Relaxed surfaces of NaSb2Hf2C3Al3 (P63/mmc)

Miller indices refer to the conventional cell with roughly a = 3.4 Å, c = 35.8 Å. A slab's termination, or an adsorbate's site, needn't be the most stable one. Unless it was free, the lattice is the bulk crystal's, which may come from another functional.

A (0001) slab (12 Al, 12 C, 8 Hf, 4 Na and 8 Sb atoms), relaxed in r2SCAN:
44
Lattice="3.3919 0 0 0 5.8749 0 0 0 50.3351" pbc="T T F"
Na 0 5.848 7.54
Sb 1.696 1.009 10.02
Sb 0 3.865 10.021
Hf 0 5.873 12.224
Hf 1.696 2.939 12.292
C 1.696 4.891 13.597
C 0 1.966 13.74
Al 1.696 0.921 14.342
Al 0 3.982 14.367
Al 0 1.965 16.173
C 1.696 0.984 16.334
C 0 3.922 16.347
Al 1.696 4.902 16.536
Al 1.696 1.045 18.32
Al 0 3.858 18.345
C 1.696 4.908 18.918
C 0 1.949 19.074
Hf 1.696 2.951 20.439
Hf 0 5.865 20.384
Sb 1.696 0.97 22.632
Sb 0 3.922 22.648
Na 0 0.005 25.169
Na 1.696 2.933 25.166
Sb 0 1.967 27.704
Sb 1.696 4.89 27.687
Hf 0 5.862 29.896
Hf 1.696 2.947 29.951
C 1.696 0.989 31.261
C 0 3.905 31.417
Al 0 1.893 32.015
Al 1.696 4.955 31.99
Al 0 3.911 33.799
C 0 1.954 34.001
C 1.696 4.89 33.988
Al 1.696 0.972 34.162
Al 0 2.016 35.993
Al 1.696 4.831 35.968
C 1.696 0.971 36.595
C 0 3.922 36.738
Hf 0 5.873 38.043
Hf 1.696 2.939 38.111
Sb 0 1.929 40.315
Sb 1.696 4.947 40.314
Na 1.696 2.964 42.795

A (10-10) slab (24 Al, 24 C, 16 Hf, 8 Na and 16 Sb atoms), relaxed in r2SCAN with the first 44 atoms held:
88
Lattice="3.3919 0 0 0 35.3351 0 0 0 27.729" pbc="T T F"
C 1.696 6.17 11.417
Al 1.696 8.834 11.417
C 1.696 11.497 11.417
Sb 1.696 20.199 11.417
Al 1.696 24.509 11.417
C 1.696 26.501 11.417
Al 1.696 28.494 11.417
Sb 1.696 32.804 11.417
Na 0 0 12.396
Hf 0 4.76 12.396
Hf 0 12.908 12.396
Na 0 17.668 12.396
Hf 0 22.428 12.396
Hf 0 30.575 12.396
Sb 1.696 2.531 13.375
Al 1.696 6.841 13.375
C 1.696 8.834 13.375
Al 1.696 10.826 13.375
Sb 1.696 15.136 13.375
C 1.696 23.838 13.375
Al 1.696 26.501 13.375
C 1.696 29.165 13.375
C 0 6.17 14.354
Al 0 8.834 14.354
C 0 11.497 14.354
Sb 0 20.199 14.354
Al 0 24.509 14.354
C 0 26.501 14.354
Al 0 28.494 14.354
Sb 0 32.804 14.354
Na 1.696 0 15.333
Hf 1.696 4.76 15.333
Hf 1.696 12.908 15.333
Na 1.696 17.668 15.333
Hf 1.696 22.428 15.333
Hf 1.696 30.575 15.333
Sb 0 2.531 16.312
Al 0 6.841 16.312
C 0 8.834 16.312
Al 0 10.826 16.312
Sb 0 15.136 16.312
C 0 23.838 16.312
Al 0 26.501 16.312
C 0 29.165 16.312
C 1.696 8.834 7.565
Al 1.696 6.929 7.742
Al 1.696 10.738 7.742
Sb 0 20.78 7.866
Sb 0 32.222 7.866
C 0 6.166 8.533
Al 0 8.834 8.494
C 0 11.502 8.533
Na 1.696 18.183 8.795
Na 1.696 34.82 8.795
Hf 1.696 4.77 9.564
Hf 1.696 12.898 9.564
Hf 1.696 22.464 9.581
Hf 1.696 30.539 9.581
Sb 0 2.465 9.944
Sb 0 15.202 9.944
Al 0 26.501 10.368
Al 0 6.863 10.472
C 0 8.834 10.479
Al 0 10.805 10.472
C 0 23.74 10.458
C 0 29.263 10.458
C 1.696 6.072 17.271
C 1.696 11.595 17.271
Al 1.696 24.53 17.257
C 1.696 26.501 17.25
Al 1.696 28.472 17.257
Al 1.696 8.834 17.361
Sb 1.696 20.133 17.785
Sb 1.696 32.87 17.785
Hf 0 4.796 18.148
Hf 0 12.871 18.148
Hf 0 22.437 18.165
Hf 0 30.566 18.165
Na 0 0.515 18.934
Na 0 17.152 18.934
C 1.696 23.833 19.196
Al 1.696 26.501 19.235
C 1.696 29.169 19.196
Sb 1.696 3.113 19.863
Sb 1.696 14.555 19.863
Al 0 24.597 19.987
Al 0 28.406 19.987
C 0 26.501 20.165

A (0001) slab (6 Al, 6 C, 4 Hf, 2 Na and 4 Sb atoms), relaxed in r2SCAN with the first 17 atoms held:
22
Lattice="3.3919 0 0 -1.696 2.9375 0 0 0 47.8037" pbc="T T F"
Hf 0 0 12.26
C 0 1.958 13.67
Al 1.696 0.979 14.341
C 1.696 0.979 16.334
Al 0 1.958 16.334
Al 1.696 0.979 18.326
C 0 1.958 18.997
Hf 0 0 20.408
Sb 1.696 0.979 22.636
Na 0 0 25.168
Sb 0 1.958 27.699
Hf 0 0 29.928
C 1.696 0.979 31.338
Al 0 1.958 32.009
Al 1.696 0.979 34.001
C 0 1.958 34.001
Al 0 1.958 35.994
Na 0 0 7.292
Sb 1.696 0.979 10.01
C 1.696 0.979 36.676
Hf 0 0 38.077
Sb 0 1.958 40.359

A (10-11) slab (24 Al, 24 C, 16 Hf, 8 Na and 16 Sb atoms), relaxed in r2SCAN with the first 47 atoms held:
88
Lattice="3.3919 0 0 1.696 35.457 0 0 0 29.4791" pbc="T T F"
C 1.696 11.052 11.789
C 3.392 23.432 11.835
Na 1.696 34.97 11.812
Al 3.392 26.086 12.056
Hf 3.392 4.257 12.207
C 3.392 28.74 12.277
Sb 1.696 19.724 12.51
Hf 3.392 12.376 12.882
Al 1.696 24.019 12.867
Sb 1.696 1.955 12.998
C 1.696 26.005 13.032
Al 1.696 27.99 13.197
Na 3.392 17.12 13.276
Al 1.696 6.25 13.355
C 1.696 8.236 13.52
Sb 1.696 32.285 13.554
Al 1.696 10.221 13.685
Hf 3.392 21.864 13.67
Sb 1.696 14.516 14.042
C 3.392 5.5 14.275
Hf 3.392 29.983 14.345
Al 3.392 8.154 14.496
C 3.392 10.809 14.716
Na 3.392 34.727 14.74
C 1.696 23.188 14.763
Al 1.696 25.842 14.983
Hf 1.696 4.014 15.134
C 1.696 28.497 15.204
Sb 3.392 19.481 15.437
Hf 1.696 12.133 15.809
Al 3.392 23.776 15.794
Sb 3.392 1.711 15.925
C 3.392 25.761 15.959
Al 3.392 27.747 16.124
Na 1.696 16.877 16.203
Al 3.392 6.007 16.282
C 3.392 7.992 16.447
Sb 3.392 32.042 16.481
Al 3.392 9.978 16.612
Hf 1.696 21.62 16.598
Sb 3.392 14.273 16.969
C 1.696 5.257 17.202
Hf 1.696 29.74 17.273
Al 1.696 7.911 17.423
C 1.696 10.565 17.644
C 3.392 22.945 17.69
Na 1.696 34.484 17.667
C 1.696 8.73 7.736
Al 1.696 6.821 7.753
Al 1.696 10.613 8.066
C 3.392 5.996 8.474
Al 3.392 8.651 8.665
Na 3.392 35.007 8.785
C 3.392 11.302 8.914
Sb 3.392 20.55 9.121
Hf 1.696 4.512 9.359
Sb 3.392 2.207 9.551
Na 1.696 17.862 9.758
Hf 1.696 12.611 10.061
Sb 3.392 32.18 10.107
Al 3.392 6.519 10.475
C 3.392 8.48 10.648
Sb 3.392 14.871 10.628
Al 3.392 10.452 10.786
Hf 1.696 22.181 10.885
C 1.696 5.688 11.331
Al 1.696 8.446 11.594
Hf 1.696 30.178 11.595
Hf 3.392 3.882 17.913
Al 3.392 25.602 17.888
C 3.392 28.284 18.123
Hf 3.392 11.818 18.592
Al 1.696 23.567 18.688
C 1.696 25.531 18.83
Sb 1.696 19.14 18.855
Sb 1.696 1.747 19.014
Al 1.696 27.494 19.002
Hf 3.392 21.402 19.423
Na 3.392 16.149 19.727
Sb 1.696 31.815 19.748
Hf 3.392 29.501 20.077
Sb 1.696 13.455 20.352
C 1.696 22.705 20.558
Al 1.696 25.388 20.814
C 1.696 28.016 20.996
Al 3.392 23.413 21.403
C 3.392 25.291 21.741
Al 3.392 27.205 21.727

A (10-12) slab (24 Al, 24 C, 16 Hf, 8 Na and 16 Sb atoms), relaxed in r2SCAN with the first 34 atoms held:
88
Lattice="3.3919 0 0 0 35.8202 0 0 0 26.4552" pbc="T T F"
Sb 0 18.641 11.228
C 0 7.108 11.296
Al 1.696 25.018 11.296
Al 0 9.074 11.623
C 1.696 27.646 11.733
C 1.696 4.32 11.825
Na 1.696 15.983 11.779
Na 0 33.893 11.779
Al 0 22.892 11.935
Al 1.696 6.948 12.262
Sb 0 13.325 12.329
C 0 24.858 12.262
Hf 0 2.768 12.559
Hf 1.696 20.679 12.559
Al 0 26.823 12.588
C 1.696 9.575 12.699
Sb 1.696 0.409 13.16
Sb 0 31.075 13.295
C 0 21.909 13.757
Al 1.696 4.661 13.867
Hf 0 10.806 13.896
Hf 1.696 28.716 13.896
Sb 1.696 18.159 14.126
C 1.696 6.626 14.194
Al 0 24.537 14.194
Al 1.696 8.592 14.52
C 0 27.164 14.63
C 0 3.839 14.723
Na 0 15.501 14.676
Na 1.696 33.411 14.676
Al 1.696 22.411 14.833
Al 0 6.466 15.159
Sb 1.696 12.844 15.227
C 1.696 24.376 15.159
Sb 0 30.507 5.791
Na 1.696 32.798 7.112
Hf 1.696 29.525 8.044
Sb 1.696 19.245 8.206
Al 1.696 5.692 8.306
Hf 0 11.696 8.322
C 0 23.003 8.344
Na 0 16.585 8.354
C 1.696 7.579 8.461
Al 0 24.991 8.485
Al 1.696 9.515 8.56
C 0 28.296 8.946
C 0 4.781 8.963
Sb 1.696 13.916 8.952
Al 1.696 23.297 9.122
C 1.696 25.361 9.338
Al 0 7.451 9.356
Hf 0 21.229 9.556
Al 1.696 27.296 9.646
Hf 1.696 3.279 9.718
Sb 0 0.956 9.833
C 0 10.144 9.856
Sb 1.696 31.577 10.009
C 1.696 22.287 10.929
Al 0 5.168 10.985
Hf 1.696 11.328 11.029
Hf 0 29.233 10.992
Hf 0 20.156 15.427
Hf 1.696 2.251 15.463
C 0 9.197 15.527
Al 1.696 26.316 15.47
Sb 0 35.728 16.446
C 1.696 21.34 16.599
Sb 1.696 30.529 16.623
Hf 0 28.205 16.737
Al 0 4.188 16.809
Hf 1.696 10.255 16.9
C 0 6.123 17.117
Al 1.696 24.033 17.099
Al 0 8.187 17.333
C 1.696 3.189 17.51
Sb 0 17.569 17.503
C 1.696 26.703 17.493
Al 0 21.969 17.895
Al 1.696 6.493 17.97
C 0 23.906 17.994
C 1.696 8.482 18.111
Na 1.696 14.899 18.102
Hf 1.696 19.788 18.133
Al 0 25.793 18.149
Sb 0 12.239 18.249
Hf 0 1.96 18.412
Na 0 34.507 19.343
Sb 1.696 0.978 20.664

A (10-14) slab (24 Al, 24 C, 16 Hf, 8 Na and 16 Sb atoms), relaxed in r2SCAN with the first 38 atoms held:
88
Lattice="3.3919 0 0 0 37.2375 0 0 0 28.3361" pbc="T T F"
Sb 1.696 0.239 11.715
Al 1.696 6.838 11.845
C 1.696 25.456 11.845
C 0 28.293 11.756
Al 1.696 27.347 12.474
Sb 0 18.549 12.644
C 1.696 9.365 12.686
Na 1.696 15.838 12.774
Na 1.696 34.457 12.774
Sb 0 13.127 12.905
C 1.696 22.311 12.863
Al 1.696 4.329 13.075
C 1.696 6.22 13.703
Al 1.696 24.838 13.703
C 0 3.383 13.792
Sb 1.696 31.437 13.834
Al 0 22.639 14.004
Hf 0 10.394 14.06
Hf 0 29.013 14.06
Hf 1.696 1.736 14.276
Al 1.696 8.11 14.332
Hf 1.696 20.355 14.276
C 1.696 27.366 14.544
Sb 0 36.55 14.502
Al 0 5.911 14.633
C 0 24.53 14.633
Al 0 26.42 15.261
Sb 1.696 17.622 15.431
C 0 8.438 15.473
Na 0 14.911 15.562
Na 0 33.53 15.562
Sb 1.696 12.2 15.692
C 0 21.384 15.65
Al 0 3.402 15.862
C 0 5.293 16.491
Al 0 23.912 16.491
C 1.696 2.457 16.58
Sb 0 30.51 16.621
Al 1.696 6.18 7.795
C 1.696 8.049 8.192
C 0 5.171 8.273
Sb 0 1.229 8.555
Hf 1.696 3.542 8.803
Al 1.696 9.833 8.902
Hf 1.696 22.328 8.93
Al 0 7.821 9.097
Sb 1.696 19.627 9.374
Na 0 35.454 9.634
Na 0 16.826 9.671
C 0 10.227 9.931
Sb 1.696 14.016 10.02
C 0 23.132 10.064
Al 0 5.24 10.332
Sb 0 32.169 10.464
Al 0 26.016 10.921
C 1.696 4.238 10.994
C 0 7.114 10.958
Hf 1.696 11.324 11.263
Al 1.696 23.593 11.264
Hf 1.696 29.873 11.424
Hf 0 2.602 11.487
Hf 0 21.195 11.528
Al 0 9.003 11.577
Hf 1.696 9.554 16.808
Al 1.696 21.746 16.759
Hf 1.696 28.147 16.849
Hf 0 0.877 16.912
Al 0 7.156 17.072
Hf 0 19.425 17.073
C 0 26.511 17.342
Al 1.696 4.733 17.415
C 1.696 23.635 17.379
Sb 1.696 35.817 17.872
Al 1.696 25.51 18.005
C 1.696 7.617 18.272
Sb 0 16.733 18.316
C 1.696 20.522 18.405
Na 1.696 13.924 18.665
Na 1.696 32.533 18.702
Sb 0 11.122 18.962
Al 1.696 22.928 19.239
Hf 0 8.421 19.406
Al 0 20.916 19.434
Hf 0 27.207 19.533
Sb 1.696 29.52 19.781
C 0 22.701 20.144
C 1.696 25.579 20.063
Al 0 24.569 20.541

A (10-15) slab (24 Al, 24 C, 16 Hf, 8 Na and 16 Sb atoms), relaxed in r2SCAN with the first 33 atoms held:
88
Lattice="3.3919 0 0 1.696 38.266 0 0 0 27.2741" pbc="T T F"
Hf 1.696 10.791 11.637
Al 3.392 8.494 11.742
Al 1.696 6.278 11.881
Na 3.392 34.884 12.107
Al 3.392 25.223 12.333
Al 1.696 23.008 12.473
Hf 3.392 20.71 12.578
Al 1.696 3.687 12.925
C 1.696 8.737 12.904
Sb 3.392 31.794 12.944
Hf 1.696 29.361 12.993
C 1.696 24.847 13.238
Sb 3.392 12.474 13.396
C 3.392 27.683 13.356
Na 1.696 15.187 13.464
Sb 3.392 17.9 13.531
C 3.392 2.691 13.572
C 1.696 5.526 13.69
Hf 1.696 1.013 13.934
C 1.696 21.636 14.024
Al 1.696 26.687 14.002
Sb 1.696 36.845 13.983
Hf 3.392 9.664 14.349
Al 1.696 7.366 14.454
Al 3.392 5.151 14.594
Na 1.696 33.756 14.82
Al 1.696 24.096 15.046
Al 3.392 21.88 15.185
Hf 1.696 19.582 15.291
Al 3.392 2.559 15.637
C 3.392 7.61 15.616
Hf 3.392 28.233 15.705
Sb 1.696 30.667 15.657
Al 1.696 5.928 7.788
Sb 3.392 0.948 8.149
C 3.392 4.887 8.197
C 1.696 7.761 8.32
Hf 1.696 3.227 8.601
C 1.696 23.952 8.95
Na 1.696 36.099 8.957
Al 3.392 7.463 9.206
Al 1.696 9.492 9.153
Al 1.696 25.889 9.541
Sb 1.696 32.864 9.502
Al 3.392 24.111 9.769
Hf 1.696 22.014 9.928
C 3.392 9.816 10.2
Al 3.392 4.804 10.257
Sb 1.696 19.252 10.315
Hf 3.392 30.585 10.397
Na 3.392 16.45 10.482
C 3.392 26.059 10.476
Sb 1.696 13.573 10.614
C 1.696 29.097 10.748
C 1.696 3.752 10.839
C 3.392 6.63 11.015
Hf 3.392 2.075 11.216
Al 3.392 27.902 11.174
Sb 3.392 37.972 11.153
C 3.392 22.738 11.336
C 3.392 23.72 15.911
C 1.696 26.576 16.067
Sb 1.696 11.298 16.216
C 1.696 1.582 16.379
C 3.392 4.349 16.448
Na 3.392 13.988 16.38
Sb 1.696 16.7 16.355
Hf 1.696 38.24 16.512
C 3.392 20.422 16.7
Al 3.392 25.541 16.683
Hf 1.696 8.596 17.05
Al 3.392 6.183 17.133
Al 1.696 3.672 17.274
Sb 3.392 35.857 17.261
Al 3.392 22.928 17.736
Hf 3.392 18.501 17.928
Na 3.392 32.517 17.882
Al 1.696 20.746 18.071
Hf 1.696 27.133 18.313
C 1.696 6.576 18.362
C 1.696 22.628 18.592
C 3.392 25.487 18.736
Sb 3.392 29.429 18.721
Sb 3.392 15.782 19.135
Al 1.696 24.439 19.156
Sb 3.392 10.021 19.34
Na 1.696 12.88 19.344
Hf 3.392 7.294 19.548

A (10-13) slab (24 Al, 24 C, 16 Hf, 8 Na and 16 Sb atoms), relaxed in r2SCAN with the first 51 atoms held:
88
Lattice="3.3919 0 0 1.696 36.4174 0 0 0 29.7401" pbc="T T F"
Hf 3.392 3.197 11.747
Al 1.696 7.387 11.782
Sb 1.696 32.066 11.882
Na 1.696 16.432 12.02
Sb 1.696 0.798 12.157
Al 1.696 25.477 12.257
Hf 3.392 29.666 12.293
C 1.696 9.971 12.427
Sb 3.392 13.739 12.357
Al 3.392 23.307 12.725
C 1.696 28.061 12.902
Al 1.696 4.98 13.2
Hf 1.696 21.05 13.172
C 3.392 25.24 13.207
Na 3.392 34.285 13.445
C 1.696 6.913 13.682
Hf 3.392 11.102 13.718
Al 3.392 27.173 13.69
C 3.392 4.091 13.988
Al 1.696 8.846 14.165
Sb 1.696 18.414 14.533
C 3.392 22.182 14.463
Hf 1.696 2.486 14.597
Al 3.392 6.676 14.633
Sb 3.392 31.355 14.733
Na 3.392 15.721 14.87
Sb 3.392 0.087 15.008
Al 3.392 24.766 15.108
Hf 1.696 28.956 15.143
Sb 1.696 13.028 15.208
C 3.392 9.26 15.277
Al 1.696 22.596 15.575
C 3.392 27.35 15.752
Hf 3.392 20.339 16.022
Al 3.392 4.269 16.051
C 1.696 24.529 16.058
Na 1.696 33.574 16.295
C 3.392 6.202 16.533
Al 1.696 26.462 16.54
Hf 1.696 10.391 16.568
C 1.696 3.381 16.838
Al 3.392 8.135 17.015
C 1.696 21.471 17.313
Hf 3.392 1.775 17.447
Sb 3.392 17.703 17.383
Al 1.696 5.965 17.483
Sb 1.696 30.644 17.583
Na 1.696 15.01 17.72
Sb 3.392 35.793 17.858
Al 1.696 24.055 17.958
Hf 3.392 28.245 17.993
Al 1.696 6.474 7.739
C 1.696 8.364 8.056
C 3.392 5.563 8.335
Al 1.696 10.162 8.717
Sb 3.392 1.63 8.89
Al 3.392 8.081 8.942
Hf 1.696 3.937 8.983
C 3.392 10.741 9.661
Na 1.696 35.204 10.277
Al 3.392 5.711 10.396
Hf 3.392 21.918 10.524
C 3.392 7.621 10.875
Hf 1.696 11.797 11.026
C 1.696 4.783 11.127
Sb 3.392 19.252 11.197
Al 3.392 9.536 11.342
C 1.696 22.962 11.536
C 1.696 8.575 18.148
Sb 3.392 12.246 18.218
Al 3.392 21.898 18.398
C 1.696 26.666 18.613
Hf 1.696 19.595 18.882
C 3.392 23.822 18.866
Hf 3.392 9.59 19.298
Al 3.392 25.726 19.359
Na 3.392 32.666 19.461
C 3.392 20.775 20.12
Sb 1.696 16.975 20.352
Al 3.392 23.271 20.781
Hf 1.696 27.522 20.756
Sb 3.392 29.833 20.841
Na 3.392 14.096 20.959
Al 1.696 21.26 21.114
Sb 1.696 11.109 21.174
C 3.392 25.93 21.406
C 1.696 23.087 21.697
Al 1.696 24.977 21.968

A (10-16) slab (24 Al, 24 C, 16 Hf, 8 Na and 16 Sb atoms), relaxed in r2SCAN with the first 40 atoms held:
88
Lattice="3.3919 0 0 0 39.4868 0 0 0 26.1397" pbc="T T F"
C 0 38.89 11.005
Sb 0 34.759 11.133
C 1.696 2.223 11.317
Hf 0 17.447 11.252
Al 1.696 19.747 11.304
Al 0 21.967 11.317
Hf 1.696 37.191 11.252
Sb 0 9.174 11.502
Na 1.696 11.877 11.756
Na 0 31.62 11.756
Sb 0 14.579 12.009
Al 0 1.786 12.194
Al 1.696 4.006 12.207
C 1.696 21.53 12.194
Hf 0 6.306 12.26
Hf 1.696 26.049 12.26
Sb 0 28.481 12.378
C 0 24.35 12.506
C 1.696 18.272 12.757
Al 1.696 23.313 13.083
Al 0 38.616 13.057
C 0 4.17 13.382
C 1.696 37.579 13.633
Sb 1.696 33.448 13.762
C 0 0.912 13.946
Hf 1.696 16.136 13.88
Al 0 18.436 13.933
Al 1.696 20.656 13.946
Hf 0 35.879 13.88
Sb 1.696 7.863 14.13
Na 0 10.565 14.384
Na 1.696 30.309 14.384
Sb 1.696 13.268 14.638
Al 1.696 0.475 14.822
Al 0 2.695 14.835
C 0 20.219 14.822
Hf 1.696 4.995 14.888
Hf 0 24.738 14.888
Sb 1.696 27.17 15.007
C 1.696 23.039 15.135
C 1.696 20.924 7.857
Al 0 1.732 8.055
Sb 1.696 36.214 8.159
C 1.696 0.655 8.403
Al 1.696 22.818 8.577
C 0 3.504 8.737
Hf 1.696 18.922 8.696
Al 0 21.027 8.684
Hf 0 38.476 8.721
Sb 1.696 10.361 8.818
Na 0 13.304 8.844
Na 1.696 33.088 8.752
Sb 1.696 16.135 8.902
Sb 1.696 29.797 9.038
Al 0 5.334 9.414
C 0 22.926 9.52
Al 1.696 3.145 9.57
Hf 1.696 7.571 9.708
Hf 0 27.451 9.755
C 1.696 25.942 10
C 0 19.55 10.153
Al 0 24.72 10.343
Al 1.696 0.461 10.45
C 1.696 5.561 10.794
C 0 16.881 15.346
Al 0 21.981 15.689
Al 1.696 37.208 15.797
C 1.696 2.892 15.987
C 0 35.987 16.14
Hf 0 14.871 16.431
Hf 1.696 34.477 16.384
Al 0 19.297 16.57
C 1.696 39.003 16.619
Al 1.696 17.108 16.726
Sb 0 32.132 17.102
Sb 0 6.307 17.238
Na 1.696 9.138 17.296
Sb 0 12.081 17.322
Hf 0 3.52 17.444
C 1.696 18.938 17.403
Hf 1.696 23.452 17.418
Na 0 28.841 17.388
Al 1.696 1.415 17.456
Al 0 39.111 17.563
C 0 21.787 17.736
Sb 0 25.715 17.98
Al 1.696 20.71 18.085
C 0 1.518 18.283

A (10-14) slab (24 Al, 24 C, 16 Hf, 8 Na and 16 Sb atoms), relaxed in r2SCAN with the first 44 atoms held:
88
Lattice="3.3919 0 0 0 37.2375 0 0 0 29.1145" pbc="T T F"
Hf 1.696 1.736 11.878
Al 1.696 8.11 11.934
Hf 1.696 20.355 11.878
C 1.696 27.366 12.146
Sb 0 36.55 12.104
Al 0 5.911 12.234
C 0 24.53 12.234
Al 0 26.42 12.863
Sb 1.696 17.622 13.033
C 0 8.438 13.075
Na 0 14.911 13.164
Na 0 33.53 13.164
Sb 1.696 12.2 13.294
C 0 21.384 13.252
Al 0 3.402 13.464
C 0 5.293 14.093
Al 0 23.912 14.093
C 1.696 2.457 14.181
Sb 0 30.51 14.223
Hf 1.696 9.467 14.449
Al 1.696 21.712 14.393
Hf 1.696 28.086 14.449
Hf 0 0.809 14.666
Al 0 7.183 14.721
Hf 0 19.428 14.666
C 0 26.439 14.933
Sb 1.696 35.623 14.891
Al 1.696 4.984 15.022
C 1.696 23.603 15.022
Al 1.696 25.493 15.65
Sb 0 16.695 15.821
C 1.696 7.511 15.862
Na 1.696 13.984 15.951
C 1.696 20.457 16.04
Na 1.696 32.603 15.951
Sb 0 11.273 16.081
Al 1.696 2.475 16.251
C 1.696 4.366 16.88
Al 1.696 22.985 16.88
C 0 1.53 16.969
Sb 1.696 29.583 17.01
Hf 0 8.541 17.236
Al 0 20.785 17.181
Hf 0 27.159 17.236
C 0 10.635 7.977
Al 0 5.243 8.166
C 0 7.079 8.598
C 1.696 4.215 8.653
Al 0 8.983 8.918
Hf 1.696 11.312 8.935
Sb 1.696 0.298 8.977
Hf 0 2.621 9.194
Al 1.696 6.89 9.478
Na 1.696 16.179 9.903
Sb 0 18.929 9.971
Na 1.696 34.513 10.015
Sb 0 13.394 10.345
C 1.696 9.415 10.358
Al 1.696 4.348 10.7
Sb 1.696 31.245 10.858
C 1.696 6.216 11.347
Al 1.696 25.095 11.345
C 0 3.347 11.38
Hf 0 10.391 11.617
Al 0 22.636 11.558
Hf 0 28.943 11.815
Hf 1.696 37.19 17.299
Hf 1.696 18.505 17.497
Al 1.696 6.26 17.557
C 1.696 25.548 17.734
Al 0 3.8 17.77
C 0 22.679 17.768
Sb 0 34.888 18.256
Al 0 24.548 18.415
Sb 1.696 15.501 18.769
C 0 19.48 18.757
Sb 1.696 9.966 19.143
Na 0 31.619 19.099
Na 0 12.716 19.212
Al 0 22.006 19.637
Hf 1.696 26.275 19.921
Sb 0 28.597 20.138
Hf 0 17.583 20.179
Al 1.696 19.912 20.196
C 1.696 21.817 20.517
C 0 24.68 20.461
Al 1.696 23.653 20.948
C 1.696 18.261 21.138
